Relaxed structures from a DFT study of an adlayer of OH on Si-terminated NiSi2(111)

They can include metastable forms and reference structures, such as a clean host or a free molecule. Learned potentials proposed many of the starting structures, and made any amorphous part.

A slab (HNi36OSi72), relaxed in rev-vdW-DF2 with the first 54 atoms held:
110
Lattice="11.5344 0 0 -5.7672 9.9891 0 0 0 27.5" pbc="T T F"
Si 0 2.22 6
Si 3.845 2.22 6
Si 7.69 2.22 6
Si -1.922 5.55 6
Si 1.922 5.55 6
Si 5.767 5.55 6
Si -3.845 8.879 6
Si 0 8.879 6
Si 3.845 8.879 6
Ni 1.922 1.11 6.785
Ni 5.767 1.11 6.785
Ni 9.612 1.11 6.785
Ni 0 4.44 6.785
Ni 3.845 4.44 6.785
Ni 7.69 4.44 6.785
Ni -1.922 7.769 6.785
Ni 1.922 7.769 6.785
Ni 5.767 7.769 6.785
Si 0 0 7.57
Si 3.845 0 7.57
Si 7.69 0 7.57
Si -1.922 3.33 7.57
Si 1.922 3.33 7.57
Si 5.767 3.33 7.57
Si -3.845 6.659 7.57
Si 0 6.659 7.57
Si 3.845 6.659 7.57
Si 1.922 1.11 9.139
Si 5.767 1.11 9.139
Si 9.612 1.11 9.139
Si 0 4.44 9.139
Si 3.845 4.44 9.139
Si 7.69 4.44 9.139
Si -1.922 7.769 9.139
Si 1.922 7.769 9.139
Si 5.767 7.769 9.139
Ni 0 0 9.924
Ni 3.845 0 9.924
Ni 7.69 0 9.924
Ni -1.922 3.33 9.924
Ni 1.922 3.33 9.924
Ni 5.767 3.33 9.924
Ni -3.845 6.659 9.924
Ni 0 6.659 9.924
Ni 3.845 6.659 9.924
Si 0 2.22 10.709
Si 3.845 2.22 10.709
Si 7.69 2.22 10.709
Si -1.922 5.55 10.709
Si 1.922 5.55 10.709
Si 5.767 5.55 10.709
Si -3.845 8.879 10.709
Si 0 8.879 10.709
Si 3.845 8.879 10.709
Si -1.889 3.309 12.272
Si 1.955 3.309 12.273
Si 5.801 3.311 12.278
Si -3.812 6.639 12.273
Si 0.034 6.639 12.266
Si 3.879 6.641 12.273
Si -5.733 9.969 12.277
Si -1.889 9.97 12.273
Si 1.957 9.97 12.273
Ni 0.036 2.201 13.063
Ni 3.879 2.198 13.063
Ni 7.727 2.198 13.062
Ni -1.882 5.53 13.06
Ni 1.956 5.53 13.059
Ni 5.803 5.531 13.063
Ni -3.806 8.856 13.063
Ni 0.036 8.853 13.058
Ni 3.878 8.857 13.063
Si 5.806 1.088 13.838
Si 3.885 4.417 13.842
Si 7.727 4.416 13.842
Si 1.96 1.087 13.854
Si 9.651 1.087 13.853
Si 0.039 4.418 13.855
Si -1.882 7.746 13.855
Si 1.96 7.746 13.854
Si 5.806 7.748 13.853
Si 0.058 2.193 15.446
Si -1.868 5.515 15.437
Si 1.98 5.516 15.437
Si -3.781 8.842 15.446
Si 0.057 8.847 15.435
Si 3.896 8.841 15.445
Si 3.896 2.183 15.461
Si 7.753 2.182 15.46
Si 5.824 5.52 15.462
Ni 5.825 1.07 16.123
Ni 3.899 4.408 16.128
Ni 7.747 4.407 16.128
Ni 1.974 1.072 16.16
Ni 9.676 1.072 16.158
Ni 0.057 4.409 16.166
Ni -1.862 7.734 16.165
Ni 1.977 7.735 16.165
Ni 5.825 7.743 16.158
Si -1.879 3.301 16.892
Si 1.991 3.301 16.893
Si 5.825 3.274 16.941
Si -3.79 6.613 16.892
Si 0.057 6.626 16.862
Si 3.903 6.614 16.891
Si -5.711 9.956 16.866
Si -1.854 9.966 16.894
Si 1.968 9.965 16.893
O 5.817 3.193 18.602
H 5.828 4.043 19.078

A slab (HNi36OSi72), relaxed in rev-vdW-DF2 with the first 54 atoms held:
110
Lattice="11.5344 0 0 -5.7672 9.9891 0 0 0 27.5" pbc="T T F"
Si 0 2.22 6
Si 3.845 2.22 6
Si 7.69 2.22 6
Si -1.922 5.55 6
Si 1.922 5.55 6
Si 5.767 5.55 6
Si -3.845 8.879 6
Si 0 8.879 6
Si 3.845 8.879 6
Ni 1.922 1.11 6.785
Ni 5.767 1.11 6.785
Ni 9.612 1.11 6.785
Ni 0 4.44 6.785
Ni 3.845 4.44 6.785
Ni 7.69 4.44 6.785
Ni -1.922 7.769 6.785
Ni 1.922 7.769 6.785
Ni 5.767 7.769 6.785
Si 0 0 7.57
Si 3.845 0 7.57
Si 7.69 0 7.57
Si -1.922 3.33 7.57
Si 1.922 3.33 7.57
Si 5.767 3.33 7.57
Si -3.845 6.659 7.57
Si 0 6.659 7.57
Si 3.845 6.659 7.57
Si 1.922 1.11 9.139
Si 5.767 1.11 9.139
Si 9.612 1.11 9.139
Si 0 4.44 9.139
Si 3.845 4.44 9.139
Si 7.69 4.44 9.139
Si -1.922 7.769 9.139
Si 1.922 7.769 9.139
Si 5.767 7.769 9.139
Ni 0 0 9.924
Ni 3.845 0 9.924
Ni 7.69 0 9.924
Ni -1.922 3.33 9.924
Ni 1.922 3.33 9.924
Ni 5.767 3.33 9.924
Ni -3.845 6.659 9.924
Ni 0 6.659 9.924
Ni 3.845 6.659 9.924
Si 0 2.22 10.709
Si 3.845 2.22 10.709
Si 7.69 2.22 10.709
Si -1.922 5.55 10.709
Si 1.922 5.55 10.709
Si 5.767 5.55 10.709
Si -3.845 8.879 10.709
Si 0 8.879 10.709
Si 3.845 8.879 10.709
Si -1.888 3.311 12.273
Si 1.955 3.31 12.273
Si 5.8 3.31 12.266
Si -3.811 6.64 12.273
Si 0.033 6.639 12.277
Si 3.878 6.641 12.273
Si -5.734 9.97 12.278
Si -1.889 9.968 12.272
Si 1.955 9.968 12.273
Ni 0.036 2.201 13.063
Ni 3.884 2.2 13.06
Ni 7.722 2.2 13.059
Ni -1.889 5.527 13.063
Ni 1.961 5.527 13.062
Ni 5.803 5.523 13.058
Ni -3.807 8.858 13.062
Ni 0.035 8.861 13.063
Ni 3.878 8.858 13.063
Si 1.959 1.086 13.842
Si 9.651 1.087 13.841
Si 5.806 7.747 13.838
Si 5.805 1.089 13.855
Si 0.038 4.418 13.853
Si 3.884 4.416 13.855
Si 7.726 4.416 13.854
Si -1.884 7.747 13.853
Si 1.96 7.746 13.854
Si 3.897 2.185 15.438
Si 7.745 2.186 15.437
Si -1.873 5.512 15.445
Si 1.985 5.512 15.446
Si 5.823 5.517 15.435
Si 0.057 8.852 15.446
Si 0.055 2.19 15.462
Si -3.782 8.841 15.46
Si 3.895 8.843 15.461
Ni 1.978 1.076 16.129
Ni 9.665 1.079 16.127
Ni 5.824 7.729 16.123
Ni 5.822 1.079 16.166
Ni 0.057 4.414 16.158
Ni 3.904 4.404 16.165
Ni 7.743 4.405 16.165
Ni -1.859 7.731 16.158
Ni 1.973 7.732 16.16
Si -1.866 3.284 16.891
Si 1.976 3.282 16.892
Si 5.823 3.296 16.861
Si -3.8 6.635 16.893
Si 0.056 6.626 16.865
Si 3.912 6.636 16.893
Si -5.713 9.933 16.941
Si -1.88 9.96 16.892
Si 1.99 9.96 16.892
O 5.804 9.851 18.602
H 0.005 0.711 19.078

A slab (H4Ni36O4Si72), relaxed in rev-vdW-DF2 with the first 54 atoms held:
116
Lattice="11.5344 0 0 -5.7672 9.9891 0 0 0 27.5" pbc="T T F"
Si 0 2.22 6
Si 3.845 2.22 6
Si 7.69 2.22 6
Si -1.922 5.55 6
Si 1.922 5.55 6
Si 5.767 5.55 6
Si -3.845 8.879 6
Si 0 8.879 6
Si 3.845 8.879 6
Ni 1.922 1.11 6.785
Ni 5.767 1.11 6.785
Ni 9.612 1.11 6.785
Ni 0 4.44 6.785
Ni 3.845 4.44 6.785
Ni 7.69 4.44 6.785
Ni -1.922 7.769 6.785
Ni 1.922 7.769 6.785
Ni 5.767 7.769 6.785
Si 0 0 7.57
Si 3.845 0 7.57
Si 7.69 0 7.57
Si -1.922 3.33 7.57
Si 1.922 3.33 7.57
Si 5.767 3.33 7.57
Si -3.845 6.659 7.57
Si 0 6.659 7.57
Si 3.845 6.659 7.57
Si 1.922 1.11 9.139
Si 5.767 1.11 9.139
Si 9.612 1.11 9.139
Si 0 4.44 9.139
Si 3.845 4.44 9.139
Si 7.69 4.44 9.139
Si -1.922 7.769 9.139
Si 1.922 7.769 9.139
Si 5.767 7.769 9.139
Ni 0 0 9.924
Ni 3.845 0 9.924
Ni 7.69 0 9.924
Ni -1.922 3.33 9.924
Ni 1.922 3.33 9.924
Ni 5.767 3.33 9.924
Ni -3.845 6.659 9.924
Ni 0 6.659 9.924
Ni 3.845 6.659 9.924
Si 0 2.22 10.709
Si 3.845 2.22 10.709
Si 7.69 2.22 10.709
Si -1.922 5.55 10.709
Si 1.922 5.55 10.709
Si 5.767 5.55 10.709
Si -3.845 8.879 10.709
Si 0 8.879 10.709
Si 3.845 8.879 10.709
Si -1.889 3.308 12.28
Si 1.955 3.311 12.281
Si 5.796 3.316 12.292
Si -3.815 6.642 12.282
Si 0.032 6.638 12.281
Si 3.87 6.647 12.275
Si -5.742 9.971 12.275
Si -1.895 9.972 12.292
Si 1.948 9.972 12.281
Ni 0.036 2.197 13.048
Ni 7.729 2.201 13.046
Ni -1.888 5.526 13.042
Ni 5.79 5.544 13.043
Ni -3.825 8.861 13.046
Ni 0.034 8.851 13.047
Ni 3.875 2.204 13.053
Ni 1.956 5.529 13.051
Ni 3.869 8.866 13.055
Si 5.801 1.088 13.83
Si 7.717 4.423 13.834
Si -1.893 7.749 13.838
Si 1.959 1.088 13.866
Si 9.65 1.099 13.87
Si 0.032 4.418 13.857
Si 3.882 4.42 13.868
Si 1.951 7.743 13.87
Si 5.79 7.756 13.87
Si 3.885 8.86 15.449
Si 0.069 2.186 15.457
Si 3.916 2.184 15.5
Si 7.761 2.199 15.482
Si -1.864 5.515 15.477
Si 1.982 5.508 15.459
Si 5.816 5.536 15.456
Si -3.802 8.843 15.457
Si 0.052 8.833 15.488
Ni 5.843 1.067 16.08
Ni 0.063 4.398 16.129
Ni 7.727 4.426 16.092
Ni -1.884 7.736 16.097
Ni 1.993 1.073 16.154
Ni 9.682 1.091 16.16
Ni 3.912 4.403 16.156
Ni 1.978 7.726 16.159
Ni 5.802 7.753 16.172
Si 1.966 3.303 16.924
Si -3.779 6.621 16.92
Si 3.888 6.616 16.904
Si -5.707 9.978 16.904
Si 1.963 9.969 16.917
Si -1.879 3.348 16.995
Si 5.862 3.283 16.974
Si 0.039 6.619 16.989
Si -1.858 9.943 16.973
O 3.994 0.008 18.641
O 5.992 3.199 18.639
O -1.93 3.483 18.66
O -0.03 6.693 18.657
H 8.707 3.423 19.041
H -1.337 9.224 19.048
H 5.467 2.49 19.057
H -0.45 5.919 19.078

A slab (H4Ni36O4Si72), relaxed in rev-vdW-DF2 with the first 54 atoms held:
116
Lattice="11.5344 0 0 -5.7672 9.9891 0 0 0 27.5" pbc="T T F"
Si 0 2.22 6
Si 3.845 2.22 6
Si 7.69 2.22 6
Si -1.922 5.55 6
Si 1.922 5.55 6
Si 5.767 5.55 6
Si -3.845 8.879 6
Si 0 8.879 6
Si 3.845 8.879 6
Ni 1.922 1.11 6.785
Ni 5.767 1.11 6.785
Ni 9.612 1.11 6.785
Ni 0 4.44 6.785
Ni 3.845 4.44 6.785
Ni 7.69 4.44 6.785
Ni -1.922 7.769 6.785
Ni 1.922 7.769 6.785
Ni 5.767 7.769 6.785
Si 0 0 7.57
Si 3.845 0 7.57
Si 7.69 0 7.57
Si -1.922 3.33 7.57
Si 1.922 3.33 7.57
Si 5.767 3.33 7.57
Si -3.845 6.659 7.57
Si 0 6.659 7.57
Si 3.845 6.659 7.57
Si 1.922 1.11 9.139
Si 5.767 1.11 9.139
Si 9.612 1.11 9.139
Si 0 4.44 9.139
Si 3.845 4.44 9.139
Si 7.69 4.44 9.139
Si -1.922 7.769 9.139
Si 1.922 7.769 9.139
Si 5.767 7.769 9.139
Ni 0 0 9.924
Ni 3.845 0 9.924
Ni 7.69 0 9.924
Ni -1.922 3.33 9.924
Ni 1.922 3.33 9.924
Ni 5.767 3.33 9.924
Ni -3.845 6.659 9.924
Ni 0 6.659 9.924
Ni 3.845 6.659 9.924
Si 0 2.22 10.709
Si 3.845 2.22 10.709
Si 7.69 2.22 10.709
Si -1.922 5.55 10.709
Si 1.922 5.55 10.709
Si 5.767 5.55 10.709
Si -3.845 8.879 10.709
Si 0 8.879 10.709
Si 3.845 8.879 10.709
Si -1.884 3.316 12.278
Si 1.949 3.306 12.273
Si 5.8 3.314 12.292
Si -3.817 6.642 12.284
Si 0.027 6.639 12.273
Si 3.872 6.641 12.292
Si -5.739 9.971 12.283
Si -1.894 9.97 12.282
Si 1.955 9.975 12.29
Ni 3.869 2.201 13.041
Ni 7.739 2.212 13.039
Ni 1.941 5.519 13.04
Ni 0.029 8.852 13.04
Ni 0.037 2.199 13.064
Ni -1.887 5.535 13.057
Ni 5.798 5.53 13.056
Ni -3.81 8.863 13.05
Ni 3.876 8.863 13.053
Si 5.806 1.095 13.805
Si 3.875 4.422 13.843
Si 1.955 7.745 13.833
Si 1.963 1.087 13.876
Si 9.647 1.087 13.872
Si 0.029 4.417 13.875
Si 7.722 4.425 13.864
Si -1.89 7.757 13.868
Si 5.799 7.752 13.857
Si -1.869 5.529 15.449
Si 1.949 5.506 15.445
Si 0.057 2.179 15.459
Si 3.901 2.189 15.478
Si 7.755 2.2 15.474
Si 5.808 5.514 15.5
Si -3.793 8.848 15.463
Si 3.884 8.842 15.496
Si 0.043 8.862 15.47
Ni 5.841 1.1 16.041
Ni 3.876 4.413 16.106
Ni 1.958 7.724 16.092
Ni 5.818 7.738 16.136
Ni 1.982 1.069 16.173
Ni 9.664 1.07 16.167
Ni 0.035 4.395 16.183
Ni 7.745 4.422 16.153
Ni -1.873 7.749 16.16
Si -1.893 3.289 16.904
Si 1.998 3.308 16.918
Si -3.798 6.642 16.908
Si 0.066 6.648 16.908
Si -5.713 9.95 16.913
Si 3.944 0.017 16.997
Si 5.821 3.285 16.974
Si 3.855 6.633 16.973
Si 1.913 9.95 16.976
O 5.788 3.359 18.64
O 3.794 6.746 18.638
O 1.739 9.863 18.641
O 4.102 0.136 18.658
H -0.788 9.838 18.983
H 5.243 2.669 19.064
H 4.465 6.233 19.125
H 2.287 9.182 19.074

A slab (H4Ni36O4Si72), relaxed in rev-vdW-DF2 with the first 54 atoms held:
116
Lattice="11.5344 0 0 -5.7672 9.9891 0 0 0 27.5" pbc="T T F"
Si 0 2.22 6
Si 3.845 2.22 6
Si 7.69 2.22 6
Si -1.922 5.55 6
Si 1.922 5.55 6
Si 5.767 5.55 6
Si -3.845 8.879 6
Si 0 8.879 6
Si 3.845 8.879 6
Ni 1.922 1.11 6.785
Ni 5.767 1.11 6.785
Ni 9.612 1.11 6.785
Ni 0 4.44 6.785
Ni 3.845 4.44 6.785
Ni 7.69 4.44 6.785
Ni -1.922 7.769 6.785
Ni 1.922 7.769 6.785
Ni 5.767 7.769 6.785
Si 0 0 7.57
Si 3.845 0 7.57
Si 7.69 0 7.57
Si -1.922 3.33 7.57
Si 1.922 3.33 7.57
Si 5.767 3.33 7.57
Si -3.845 6.659 7.57
Si 0 6.659 7.57
Si 3.845 6.659 7.57
Si 1.922 1.11 9.139
Si 5.767 1.11 9.139
Si 9.612 1.11 9.139
Si 0 4.44 9.139
Si 3.845 4.44 9.139
Si 7.69 4.44 9.139
Si -1.922 7.769 9.139
Si 1.922 7.769 9.139
Si 5.767 7.769 9.139
Ni 0 0 9.924
Ni 3.845 0 9.924
Ni 7.69 0 9.924
Ni -1.922 3.33 9.924
Ni 1.922 3.33 9.924
Ni 5.767 3.33 9.924
Ni -3.845 6.659 9.924
Ni 0 6.659 9.924
Ni 3.845 6.659 9.924
Si 0 2.22 10.709
Si 3.845 2.22 10.709
Si 7.69 2.22 10.709
Si -1.922 5.55 10.709
Si 1.922 5.55 10.709
Si 5.767 5.55 10.709
Si -3.845 8.879 10.709
Si 0 8.879 10.709
Si 3.845 8.879 10.709
Si -1.893 3.313 12.283
Si 1.952 3.314 12.29
Si 5.795 3.312 12.281
Si -3.818 6.642 12.273
Si 0.025 6.647 12.276
Si 3.871 6.644 12.29
Si -5.739 9.973 12.293
Si -1.892 9.968 12.274
Si 1.951 9.972 12.284
Ni 3.879 2.191 13.037
Ni 1.941 5.54 13.041
Ni 5.802 5.532 13.043
Ni -3.807 8.854 13.046
Ni 0.031 2.207 13.053
Ni 7.717 2.205 13.051
Ni -1.896 5.537 13.051
Ni 0.029 8.864 13.06
Ni 3.872 8.861 13.052
Si 1.953 1.089 13.844
Si 3.869 4.42 13.825
Si 5.8 1.098 13.869
Si 9.644 1.091 13.857
Si 0.029 4.423 13.858
Si 7.716 4.42 13.86
Si -1.89 7.752 13.873
Si 1.957 7.75 13.871
Si 5.796 7.751 13.852
Si -1.877 5.521 15.441
Si 0.063 2.182 15.497
Si 3.903 2.181 15.468
Si 7.74 2.191 15.465
Si 1.97 5.515 15.483
Si 5.809 5.503 15.477
Si -3.782 8.834 15.452
Si 3.906 8.841 15.5
Si 0.057 8.851 15.454
Ni 1.984 1.061 16.108
Ni 9.666 1.079 16.133
Ni 0.042 4.411 16.14
Ni 3.874 4.398 16.069
Ni 7.742 4.407 16.143
Ni 5.825 7.73 16.119
Ni 5.829 1.079 16.162
Ni -1.858 7.734 16.182
Ni 1.982 7.738 16.162
Si -1.879 3.296 16.9
Si -3.82 6.633 16.909
Si 0.063 6.62 16.897
Si -1.889 9.982 16.916
Si 1.981 9.965 16.912
Si 1.99 3.266 16.985
Si 5.767 3.311 16.997
Si 3.921 6.572 16.991
Si -5.693 9.935 16.986
O 1.875 3.142 18.649
O 5.75 3.353 18.658
O 3.972 6.443 18.665
O 5.807 9.903 18.653
H 5.297 4.13 19.038
H 0.386 0.714 19.093
H 1.883 3.987 19.136
H 4.247 7.252 19.137

A slab (H4Ni36O4Si72), relaxed in rev-vdW-DF2 with the first 54 atoms held:
116
Lattice="11.5344 0 0 -5.7672 9.9891 0 0 0 27.5" pbc="T T F"
Si 0 2.22 6
Si 3.845 2.22 6
Si 7.69 2.22 6
Si -1.922 5.55 6
Si 1.922 5.55 6
Si 5.767 5.55 6
Si -3.845 8.879 6
Si 0 8.879 6
Si 3.845 8.879 6
Ni 1.922 1.11 6.785
Ni 5.767 1.11 6.785
Ni 9.612 1.11 6.785
Ni 0 4.44 6.785
Ni 3.845 4.44 6.785
Ni 7.69 4.44 6.785
Ni -1.922 7.769 6.785
Ni 1.922 7.769 6.785
Ni 5.767 7.769 6.785
Si 0 0 7.57
Si 3.845 0 7.57
Si 7.69 0 7.57
Si -1.922 3.33 7.57
Si 1.922 3.33 7.57
Si 5.767 3.33 7.57
Si -3.845 6.659 7.57
Si 0 6.659 7.57
Si 3.845 6.659 7.57
Si 1.922 1.11 9.139
Si 5.767 1.11 9.139
Si 9.612 1.11 9.139
Si 0 4.44 9.139
Si 3.845 4.44 9.139
Si 7.69 4.44 9.139
Si -1.922 7.769 9.139
Si 1.922 7.769 9.139
Si 5.767 7.769 9.139
Ni 0 0 9.924
Ni 3.845 0 9.924
Ni 7.69 0 9.924
Ni -1.922 3.33 9.924
Ni 1.922 3.33 9.924
Ni 5.767 3.33 9.924
Ni -3.845 6.659 9.924
Ni 0 6.659 9.924
Ni 3.845 6.659 9.924
Si 0 2.22 10.709
Si 3.845 2.22 10.709
Si 7.69 2.22 10.709
Si -1.922 5.55 10.709
Si 1.922 5.55 10.709
Si 5.767 5.55 10.709
Si -3.845 8.879 10.709
Si 0 8.879 10.709
Si 3.845 8.879 10.709
Si -1.893 3.315 12.274
Si 1.953 3.313 12.284
Si 5.805 3.309 12.284
Si -3.814 6.644 12.289
Si 0.029 6.641 12.276
Si 3.873 6.64 12.284
Si -5.743 9.974 12.29
Si -1.895 9.971 12.288
Si 1.946 9.973 12.274
Ni 0.022 2.21 13.045
Ni 3.886 2.203 13.044
Ni -1.89 5.532 13.048
Ni 5.803 5.524 13.044
Ni 0.027 8.859 13.048
Ni 3.859 8.866 13.041
Ni 7.733 2.198 13.059
Ni 1.949 5.533 13.054
Ni -3.814 8.861 13.054
Si 1.954 1.098 13.825
Si 5.789 7.75 13.819
Si 5.804 1.091 13.858
Si 9.653 1.086 13.887
Si 0.027 4.424 13.871
Si 3.881 4.419 13.857
Si 7.724 4.421 13.866
Si -1.895 7.75 13.865
Si 1.947 7.752 13.869
Si 1.979 5.514 15.45
Si 0.053 2.198 15.46
Si 3.919 2.185 15.486
Si 7.769 2.176 15.468
Si -1.863 5.517 15.457
Si 5.829 5.5 15.486
Si -3.802 8.845 15.519
Si 0.052 8.84 15.455
Si 3.877 8.843 15.455
Ni 1.978 1.097 16.075
Ni 5.843 1.065 16.129
Ni 3.9 4.406 16.136
Ni 7.762 4.4 16.141
Ni -1.879 7.737 16.14
Ni 5.788 7.73 16.064
Ni 9.698 1.058 16.192
Ni 0.057 4.415 16.173
Ni 1.963 7.729 16.171
Si -1.881 3.297 16.924
Si 1.984 3.28 16.908
Si 0.02 6.643 16.908
Si 3.911 6.63 16.909
Si 1.972 9.967 16.922
Si 5.835 3.273 16.997
Si 7.703 6.619 16.989
Si -5.657 9.924 16.99
Si -1.866 9.969 16.98
O 3.742 0.056 18.646
O 7.504 6.672 18.642
O -5.374 9.709 18.632
O 5.771 3.187 18.663
H 1.165 0.218 18.967
H 7.088 7.499 18.965
H 4.296 0.735 19.075
H 5.984 4.01 19.14

A slab (H6Ni36O6Si72), relaxed in rev-vdW-DF2 with the first 54 atoms held:
120
Lattice="11.5344 0 0 -5.7672 9.9891 0 0 0 27.5" pbc="T T F"
Si 0 2.22 6
Si 3.845 2.22 6
Si 7.69 2.22 6
Si -1.922 5.55 6
Si 1.922 5.55 6
Si 5.767 5.55 6
Si -3.845 8.879 6
Si 0 8.879 6
Si 3.845 8.879 6
Ni 1.922 1.11 6.785
Ni 5.767 1.11 6.785
Ni 9.612 1.11 6.785
Ni 0 4.44 6.785
Ni 3.845 4.44 6.785
Ni 7.69 4.44 6.785
Ni -1.922 7.769 6.785
Ni 1.922 7.769 6.785
Ni 5.767 7.769 6.785
Si 0 0 7.57
Si 3.845 0 7.57
Si 7.69 0 7.57
Si -1.922 3.33 7.57
Si 1.922 3.33 7.57
Si 5.767 3.33 7.57
Si -3.845 6.659 7.57
Si 0 6.659 7.57
Si 3.845 6.659 7.57
Si 1.922 1.11 9.139
Si 5.767 1.11 9.139
Si 9.612 1.11 9.139
Si 0 4.44 9.139
Si 3.845 4.44 9.139
Si 7.69 4.44 9.139
Si -1.922 7.769 9.139
Si 1.922 7.769 9.139
Si 5.767 7.769 9.139
Ni 0 0 9.924
Ni 3.845 0 9.924
Ni 7.69 0 9.924
Ni -1.922 3.33 9.924
Ni 1.922 3.33 9.924
Ni 5.767 3.33 9.924
Ni -3.845 6.659 9.924
Ni 0 6.659 9.924
Ni 3.845 6.659 9.924
Si 0 2.22 10.709
Si 3.845 2.22 10.709
Si 7.69 2.22 10.709
Si -1.922 5.55 10.709
Si 1.922 5.55 10.709
Si 5.767 5.55 10.709
Si -3.845 8.879 10.709
Si 0 8.879 10.709
Si 3.845 8.879 10.709
Si -1.899 3.316 12.277
Si 1.948 3.313 12.299
Si 5.801 3.307 12.295
Si -3.811 6.636 12.295
Si 0.023 6.646 12.277
Si 3.87 6.643 12.299
Si -5.742 9.972 12.299
Si -1.889 9.966 12.295
Si 1.946 9.975 12.277
Ni 0.014 2.211 13.034
Ni 3.885 2.192 13.034
Ni 7.722 2.202 13.048
Ni -1.89 5.531 13.048
Ni 1.936 5.541 13.034
Ni 5.807 5.522 13.034
Ni -3.805 8.852 13.034
Ni 0.033 8.861 13.048
Ni 3.858 8.87 13.034
Si 1.943 1.093 13.798
Si 3.865 4.422 13.798
Si 5.788 7.752 13.798
Si 5.805 1.088 13.867
Si 9.642 1.09 13.873
Si 0.03 4.42 13.874
Si 7.727 4.418 13.867
Si -1.885 7.747 13.867
Si 1.953 7.749 13.874
Si 0.052 2.179 15.482
Si 3.902 2.153 15.517
Si 7.757 2.181 15.465
Si -1.855 5.51 15.465
Si 1.974 5.509 15.482
Si 5.825 5.482 15.517
Si -3.787 8.812 15.517
Si 0.068 8.84 15.465
Si 3.897 8.838 15.482
Ni 1.962 1.051 16.029
Ni 3.884 4.381 16.03
Ni 5.807 7.711 16.03
Ni 5.84 1.068 16.139
Ni 7.763 4.398 16.139
Ni -1.849 7.728 16.139
Ni 9.678 1.065 16.163
Ni 0.067 4.394 16.163
Ni 1.989 7.724 16.163
Si -1.87 3.294 16.932
Si 0.052 6.624 16.932
Si 1.975 9.954 16.932
Si 2.007 3.234 16.962
Si 5.793 3.288 16.995
Si -3.818 6.618 16.995
Si 3.93 6.564 16.962
Si -5.683 9.894 16.962
Si -1.897 9.948 16.995
O 2.092 3.037 18.63
O 4.017 6.369 18.63
O -5.598 9.7 18.629
O 3.762 0.009 18.656
O 5.686 3.34 18.656
O 7.611 6.668 18.656
H 3.61 0.901 19.023
H 5.533 4.233 19.023
H -4.062 7.561 19.026
H 0.411 0.515 19.126
H 2.334 3.839 19.128
H 4.27 7.17 19.126

A slab (H6Ni36O6Si72), relaxed in rev-vdW-DF2 with the first 54 atoms held:
120
Lattice="11.5344 0 0 -5.7672 9.9891 0 0 0 27.5" pbc="T T F"
Si 0 2.22 6
Si 3.845 2.22 6
Si 7.69 2.22 6
Si -1.922 5.55 6
Si 1.922 5.55 6
Si 5.767 5.55 6
Si -3.845 8.879 6
Si 0 8.879 6
Si 3.845 8.879 6
Ni 1.922 1.11 6.785
Ni 5.767 1.11 6.785
Ni 9.612 1.11 6.785
Ni 0 4.44 6.785
Ni 3.845 4.44 6.785
Ni 7.69 4.44 6.785
Ni -1.922 7.769 6.785
Ni 1.922 7.769 6.785
Ni 5.767 7.769 6.785
Si 0 0 7.57
Si 3.845 0 7.57
Si 7.69 0 7.57
Si -1.922 3.33 7.57
Si 1.922 3.33 7.57
Si 5.767 3.33 7.57
Si -3.845 6.659 7.57
Si 0 6.659 7.57
Si 3.845 6.659 7.57
Si 1.922 1.11 9.139
Si 5.767 1.11 9.139
Si 9.612 1.11 9.139
Si 0 4.44 9.139
Si 3.845 4.44 9.139
Si 7.69 4.44 9.139
Si -1.922 7.769 9.139
Si 1.922 7.769 9.139
Si 5.767 7.769 9.139
Ni 0 0 9.924
Ni 3.845 0 9.924
Ni 7.69 0 9.924
Ni -1.922 3.33 9.924
Ni 1.922 3.33 9.924
Ni 5.767 3.33 9.924
Ni -3.845 6.659 9.924
Ni 0 6.659 9.924
Ni 3.845 6.659 9.924
Si 0 2.22 10.709
Si 3.845 2.22 10.709
Si 7.69 2.22 10.709
Si -1.922 5.55 10.709
Si 1.922 5.55 10.709
Si 5.767 5.55 10.709
Si -3.845 8.879 10.709
Si 0 8.879 10.709
Si 3.845 8.879 10.709
Si -1.893 3.317 12.279
Si 1.952 3.311 12.3
Si 5.801 3.313 12.294
Si -3.819 6.643 12.28
Si 0.019 6.644 12.29
Si 3.869 6.645 12.3
Si -5.739 9.969 12.293
Si -1.895 9.966 12.293
Si 1.949 9.972 12.287
Ni 0.028 2.202 13.032
Ni 3.88 2.195 13.034
Ni 7.729 2.208 13.039
Ni -1.907 5.535 13.046
Ni 1.938 5.535 13.035
Ni 5.804 5.535 13.039
Ni -3.811 8.853 13.036
Ni 0.026 8.86 13.042
Ni 3.874 8.865 13.041
Si 1.948 1.086 13.839
Si 5.807 1.091 13.843
Si 0.018 4.422 13.844
Si 3.87 4.426 13.802
Si 9.648 1.089 13.868
Si 7.715 4.417 13.883
Si -1.888 7.753 13.882
Si 1.952 7.751 13.863
Si 5.796 7.756 13.856
Si 0.059 2.173 15.481
Si 3.912 2.166 15.521
Si 7.763 2.18 15.456
Si -1.898 5.516 15.464
Si 1.952 5.51 15.528
Si 5.809 5.503 15.487
Si -3.79 8.84 15.484
Si 0.054 8.838 15.492
Si 3.904 8.842 15.496
Ni 3.874 4.397 16.035
Ni 1.987 1.066 16.087
Ni 5.853 1.074 16.1
Ni 9.679 1.069 16.149
Ni 0.02 4.398 16.1
Ni 1.983 7.733 16.128
Ni 5.824 7.725 16.116
Ni 7.72 4.391 16.173
Ni -1.869 7.732 16.16
Si -1.873 3.296 16.93
Si -3.799 6.638 16.943
Si 1.975 9.946 16.937
Si 1.957 3.27 16.973
Si 5.763 3.276 16.987
Si 0.048 6.592 17.01
Si 3.911 6.579 16.978
Si -5.677 9.938 17.007
Si -1.853 9.955 17.014
O 5.542 3.191 18.644
O 1.921 3.28 18.645
O 3.989 6.388 18.642
O 4.029 0.031 18.678
O 0.133 6.428 18.671
O -5.686 9.863 18.673
H 4.366 0.884 19.019
H 5.066 3.957 19.023
H 1.605 4.117 19.038
H 0.553 0.596 19.128
H 4.296 7.173 19.133
H 0.032 7.25 19.186
